Relaxed surfaces of PdHfZr (P4/nmm)

Miller indices refer to the conventional cell with roughly a = 3.3 Å, c = 21.1 Å. A slab's termination, or an adsorbate's site, needn't be the most stable one. Unless it was free, the lattice is the bulk crystal's, which may come from another functional.

A (001) slab (4 Hf, 4 Pd and 4 Zr atoms), relaxed in r2SCAN:
12
Lattice="3.3427 0 0 0 3.3427 0 0 0 34.5746" pbc="T T F"
Pd 2.507 2.507 7.529
Hf 0.836 0.836 8.896
Zr 2.507 2.507 10.923
Hf 0.836 0.836 12.951
Pd 2.507 2.507 14.566
Zr 0.836 0.836 16.286
Zr 2.507 2.507 18.289
Pd 0.836 0.836 20.009
Hf 2.507 2.507 21.623
Zr 0.836 0.836 23.652
Hf 2.507 2.507 25.679
Pd 0.836 0.836 27.046

A (001) slab with H added as an adsorbate (1 H, 16 Hf, 16 Pd and 16 Zr atoms), relaxed in r2SCAN with the first 24 atoms held:
49
Lattice="6.6855 0 0 0 6.6855 0 0 0 34.5746" pbc="T T F"
Pd 2.507 2.507 6.279
Pd 5.85 2.507 6.279
Pd 2.507 5.85 6.279
Pd 5.85 5.85 6.279
Hf 0.836 0.836 7.646
Hf 4.178 0.836 7.646
Hf 0.836 4.178 7.646
Hf 4.178 4.178 7.646
Zr 2.507 2.507 9.673
Zr 5.85 2.507 9.673
Zr 2.507 5.85 9.673
Zr 5.85 5.85 9.673
Hf 0.836 0.836 11.701
Hf 4.178 0.836 11.701
Hf 0.836 4.178 11.701
Hf 4.178 4.178 11.701
Pd 2.507 2.507 13.316
Pd 5.85 2.507 13.316
Pd 2.507 5.85 13.316
Pd 5.85 5.85 13.316
Zr 0.836 0.836 15.036
Zr 4.178 0.836 15.036
Zr 0.836 4.178 15.036
Zr 4.178 4.178 15.036
Zr 2.507 2.506 17.045
Zr 5.85 2.507 17.038
Zr 2.507 5.851 17.045
Zr 5.85 5.85 17.038
Pd 0.717 0.836 18.802
Pd 4.297 0.836 18.802
Pd 0.719 4.178 18.794
Pd 4.295 4.178 18.794
Hf 2.507 2.505 20.263
Hf 2.507 5.852 20.263
Hf 5.85 2.513 20.491
Hf 5.85 5.844 20.491
Zr 0.979 0.836 22.395
Zr 4.035 0.836 22.395
Zr 0.991 4.178 22.401
Zr 4.023 4.178 22.401
Hf 5.85 2.511 24.239
Hf 5.85 5.846 24.239
Hf 2.507 2.505 24.633
Hf 2.507 5.852 24.633
Pd 0.606 0.836 25.813
Pd 4.408 0.836 25.813
Pd 0.649 4.178 25.77
Pd 4.365 4.178 25.77
H 2.507 0.836 26.112

A (001) slab with H added as an adsorbate (1 H, 16 Hf, 16 Pd and 16 Zr atoms), relaxed in r2SCAN with the first 24 atoms held:
49
Lattice="6.6855 0 0 0 6.6855 0 0 0 34.5746" pbc="T T F"
Pd 2.507 2.507 6.279
Pd 5.85 2.507 6.279
Pd 2.507 5.85 6.279
Pd 5.85 5.85 6.279
Hf 0.836 0.836 7.646
Hf 4.178 0.836 7.646
Hf 0.836 4.178 7.646
Hf 4.178 4.178 7.646
Zr 2.507 2.507 9.673
Zr 5.85 2.507 9.673
Zr 2.507 5.85 9.673
Zr 5.85 5.85 9.673
Hf 0.836 0.836 11.701
Hf 4.178 0.836 11.701
Hf 0.836 4.178 11.701
Hf 4.178 4.178 11.701
Pd 2.507 2.507 13.316
Pd 5.85 2.507 13.316
Pd 2.507 5.85 13.316
Pd 5.85 5.85 13.316
Zr 0.836 0.836 15.036
Zr 4.178 0.836 15.036
Zr 0.836 4.178 15.036
Zr 4.178 4.178 15.036
Zr 2.507 2.508 17.037
Zr 5.85 2.506 17.039
Zr 2.507 5.85 17.034
Zr 5.85 5.847 17.037
Pd 0.849 0.821 18.763
Pd 4.166 0.821 18.763
Pd 0.851 4.192 18.765
Pd 4.163 4.192 18.765
Hf 5.85 2.512 20.347
Hf 2.507 2.505 20.374
Hf 2.507 5.85 20.401
Hf 5.85 5.854 20.374
Zr 0.809 0.849 22.396
Zr 4.205 0.849 22.396
Zr 0.813 4.169 22.4
Zr 4.201 4.169 22.4
Hf 2.507 5.858 24.387
Hf 5.85 5.854 24.424
Hf 2.507 2.488 24.468
Hf 5.85 2.539 24.474
Pd 0.814 0.804 25.795
Pd 4.2 0.804 25.795
Pd 0.923 4.199 25.781
Pd 4.091 4.199 25.781
H 2.507 3.483 26.526

A (001) slab with H added as an adsorbate (1 H, 16 Hf, 16 Pd and 16 Zr atoms), relaxed in r2SCAN with the first 24 atoms held:
49
Lattice="6.6855 0 0 0 6.6855 0 0 0 34.5746" pbc="T T F"
Pd 2.507 2.507 6.279
Pd 5.85 2.507 6.279
Pd 2.507 5.85 6.279
Pd 5.85 5.85 6.279
Hf 0.836 0.836 7.646
Hf 4.178 0.836 7.646
Hf 0.836 4.178 7.646
Hf 4.178 4.178 7.646
Zr 2.507 2.507 9.673
Zr 5.85 2.507 9.673
Zr 2.507 5.85 9.673
Zr 5.85 5.85 9.673
Hf 0.836 0.836 11.701
Hf 4.178 0.836 11.701
Hf 0.836 4.178 11.701
Hf 4.178 4.178 11.701
Pd 2.507 2.507 13.316
Pd 5.85 2.507 13.316
Pd 2.507 5.85 13.316
Pd 5.85 5.85 13.316
Zr 0.836 0.836 15.036
Zr 4.178 0.836 15.036
Zr 0.836 4.178 15.036
Zr 4.178 4.178 15.036
Zr 2.507 2.507 17.027
Zr 5.85 2.506 17.042
Zr 2.506 5.85 17.042
Zr 5.849 5.849 17.041
Pd 0.885 0.885 18.774
Pd 4.128 0.888 18.772
Pd 0.888 4.128 18.772
Pd 4.126 4.126 18.771
Hf 5.852 5.852 20.273
Hf 5.85 2.51 20.377
Hf 2.51 5.85 20.377
Hf 2.507 2.507 20.46
Zr 0.765 0.765 22.388
Zr 4.248 0.77 22.393
Zr 0.77 4.248 22.393
Zr 4.25 4.25 22.397
Hf 2.492 2.492 24.309
Hf 5.853 2.522 24.414
Hf 2.522 5.853 24.414
Hf 5.856 5.856 24.575
Pd 0.886 0.886 25.785
Pd 4.119 0.94 25.773
Pd 0.94 4.119 25.773
Pd 4.07 4.07 25.762
H 2.851 2.851 26.444

A (001) slab with H added as an adsorbate (1 H, 16 Hf, 16 Pd and 16 Zr atoms), relaxed in r2SCAN with the first 24 atoms held:
49
Lattice="6.6855 0 0 0 6.6855 0 0 0 34.5746" pbc="T T F"
Pd 2.507 2.507 6.279
Pd 5.85 2.507 6.279
Pd 2.507 5.85 6.279
Pd 5.85 5.85 6.279
Hf 0.836 0.836 7.646
Hf 4.178 0.836 7.646
Hf 0.836 4.178 7.646
Hf 4.178 4.178 7.646
Zr 2.507 2.507 9.673
Zr 5.85 2.507 9.673
Zr 2.507 5.85 9.673
Zr 5.85 5.85 9.673
Hf 0.836 0.836 11.701
Hf 4.178 0.836 11.701
Hf 0.836 4.178 11.701
Hf 4.178 4.178 11.701
Pd 2.507 2.507 13.316
Pd 5.85 2.507 13.316
Pd 2.507 5.85 13.316
Pd 5.85 5.85 13.316
Zr 0.836 0.836 15.036
Zr 4.178 0.836 15.036
Zr 0.836 4.178 15.036
Zr 4.178 4.178 15.036
Zr 2.507 2.507 17.023
Zr 5.85 5.85 17.034
Zr 5.85 2.507 17.058
Zr 2.507 5.85 17.058
Pd 0.942 0.942 18.811
Pd 4.073 0.942 18.811
Pd 0.942 4.073 18.811
Pd 4.073 4.073 18.811
Hf 5.85 5.85 20.164
Hf 5.85 2.507 20.391
Hf 2.507 5.85 20.391
Hf 2.507 2.507 20.553
Zr 0.699 0.699 22.384
Zr 4.316 0.699 22.384
Zr 0.699 4.316 22.384
Zr 4.316 4.316 22.384
Hf 2.507 2.507 24.139
Hf 5.85 2.507 24.382
Hf 2.507 5.85 24.382
Hf 5.85 5.85 24.708
Pd 0.985 0.985 25.732
Pd 4.029 0.985 25.732
Pd 0.985 4.029 25.732
Pd 4.029 4.029 25.732
H 2.507 2.507 26.309
